Relaxed surfaces of Ge5P6 (P21/m)

Miller indices refer to the conventional cell with roughly a = 8.2 Å, b = 3.6 Å, c = 20.0 Å, beta = 99.9°. A slab's termination, or an adsorbate's site, needn't be the most stable one. Unless it was free, the lattice is the bulk crystal's, which may come from another functional.

A (100) slab (20 Ge and 24 P atoms), relaxed in r2SCAN:
44
Lattice="3.5873 0 0 0 19.9688 0 0 0 27.3994" pbc="T T F"
P 0.897 12.366 7.142
P 0.897 19.929 7.305
P 2.69 10.949 7.383
P 2.69 16.545 7.528
Ge 2.69 18.77 8.254
P 2.69 3.154 8.505
Ge 0.897 1.697 8.882
Ge 0.897 15.935 8.912
Ge 0.897 13.509 9.241
P 0.897 7.332 9.305
Ge 2.69 10.73 9.709
Ge 0.897 9.369 10.436
Ge 2.69 6.548 10.575
P 2.69 12.879 10.601
Ge 2.69 4.1 10.693
Ge 2.69 18.346 10.672
P 0.897 16.905 11.081
Ge 0.897 1.261 11.3
P 0.897 3.464 12.065
P 2.69 0.104 12.24
P 0.897 8.89 12.723
P 2.69 7.451 12.797
P 0.897 13.67 14.602
P 2.69 12.231 14.676
P 0.897 1.048 15.16
P 2.69 17.657 15.335
Ge 2.69 19.86 16.099
P 2.69 4.216 16.318
Ge 0.897 2.775 16.728
Ge 0.897 17.021 16.707
P 0.897 8.242 16.798
Ge 0.897 14.573 16.825
Ge 2.69 11.752 16.963
Ge 0.897 10.391 17.691
P 2.69 13.789 18.094
Ge 2.69 7.612 18.159
Ge 2.69 5.186 18.487
Ge 2.69 19.424 18.518
P 0.897 17.967 18.894
Ge 0.897 2.351 19.146
P 0.897 4.576 19.871
P 0.897 10.172 20.016
P 2.69 1.192 20.094
P 2.69 8.755 20.257
